Relaxed point defects in LiTa3TiN5 (C2)

Each is one defect in a periodic cell, named by the atoms that it adds and removes. Nearby atoms may have rearranged, and its site needn't be the most stable one. Unless it was free, the lattice is the bulk crystal's, which may come from another functional.

O in place of one N atom (Li12N59OTa36Ti12), relaxed in r2SCAN:
120
Lattice="5.1283 0 -10.3076 -2.6401 7.4831 -10.3078 2.6401 7.4831 10.3078" pbc="T T T"
Li 2.514 7.502 -15.462
N 0.771 7.491 -14.257
N 3.376 5.98 -14.239
N 3.395 8.989 -14.238
Ta 4.277 4.493 -12.89
Ta 1.653 6.005 -12.872
Ta -0.953 7.488 -12.86
Ta 4.228 7.489 -12.856
Ta 1.646 8.95 -12.896
Ta 4.291 10.48 -12.896
N 0.783 7.484 -11.671
N 3.37 5.946 -11.57
N 3.376 9.016 -11.569
N 3.426 3.016 -11.547
N 3.431 11.952 -11.539
Ti 2.542 4.652 -10.309
Li -0.035 6.156 -10.34
Li 2.549 7.461 -10.305
Li -0.037 8.808 -10.341
Ta 2.543 10.386 -10.307
N 1.658 3.016 -9.062
N 4.241 4.469 -9.072
N 4.247 10.499 -9.063
N 1.652 11.952 -9.071
N 4.307 1.523 -9.042
N 1.707 5.955 -9.044
O -0.874 7.485 -8.977
N 1.701 9.008 -9.045
N 4.313 13.439 -9.042
N 4.297 7.484 -8.937
Ta 3.386 2.994 -7.718
Ta 0.805 4.498 -7.725
Ta -1.76 5.984 -7.723
Ta 3.428 6.004 -7.743
Ta 0.879 7.489 -7.742
Ta -1.752 8.971 -7.697
Ta 3.435 8.952 -7.717
Ta 0.792 10.474 -7.718
Ta 3.399 11.978 -7.726
N 4.287 1.516 -6.375
N -0.911 4.48 -6.352
N 1.701 5.981 -6.377
N -0.865 7.488 -6.388
N 4.312 7.492 -6.357
N 1.687 8.988 -6.376
N 4.301 13.456 -6.376
N 1.678 3.001 -6.347
N 4.273 4.468 -6.35
N -0.919 10.473 -6.35
N 4.266 10.485 -6.347
N 1.685 11.951 -6.349
Ti 2.569 1.49 -5.155
Ti -0.022 2.874 -5.153
Ta 5.157 6.041 -5.158
Ti 5.158 8.971 -5.152
Ti -0.023 12.004 -5.153
Ta 2.567 13.521 -5.154
Ti 5.152 2.883 -5.123
Ti 2.565 4.532 -5.149
Ta -0.026 6.042 -5.143
Li 2.571 7.501 -5.145
Ti -0.026 8.968 -5.149
Ti 2.566 10.353 -5.148
Ti 5.151 11.998 -5.128
N 3.452 3 -3.954
N 0.859 4.472 -3.954
N 6.039 4.472 -3.954
N 0.867 10.479 -3.957
N 6.048 10.479 -3.955
N 3.445 11.951 -3.952
N 0.857 1.513 -3.934
N 3.43 5.976 -3.93
N 0.825 7.493 -3.947
N 6.002 7.49 -3.949
N 3.445 8.993 -3.93
N 0.84 13.456 -3.934
Ta 1.751 2.996 -2.59
Ta 4.327 4.492 -2.581
Ta 1.703 6.004 -2.563
Ta 6.883 6.003 -2.566
Ta 4.278 7.488 -2.55
Ta 1.696 8.952 -2.588
Ta 6.876 8.952 -2.591
Ta 4.341 10.48 -2.587
Ta 1.736 11.975 -2.582
N 0.838 7.484 -1.368
N 6.016 7.484 -1.368
N 0.838 1.529 -1.26
N 3.421 5.946 -1.261
N 3.426 9.015 -1.26
N 0.832 13.434 -1.26
N 3.476 3.013 -1.24
N 0.893 4.468 -1.232
N 0.888 10.5 -1.24
N 3.482 11.955 -1.231
Li 7.666 7.462 -0.06
Ta 0.002 2.907 -0.002
Ti 2.597 4.655 0.001
Li 0.004 6.19 0.002
Li 5.171 6.187 0.003
Li 2.589 7.462 0.003
Li 0.004 8.773 0.002
Li 5.172 8.776 0.003
Ta 2.595 10.384 0.002
Ti 0.003 12.131 -0.002
N 1.71 3 1.245
N 1.704 11.964 1.236
N 1.763 5.942 1.267
N 1.757 9.019 1.267
N 4.347 7.484 1.374
Ta 0.858 4.486 2.583
Ta 3.481 6.003 2.567
Ta 0.905 7.489 2.552
Ta 6.089 7.488 2.553
Ta 3.488 8.953 2.593
Ta 0.844 10.486 2.591
N 1.755 5.973 3.933
N 1.738 8.997 3.934
N 4.364 7.491 3.954
Li 2.619 7.501 5.154
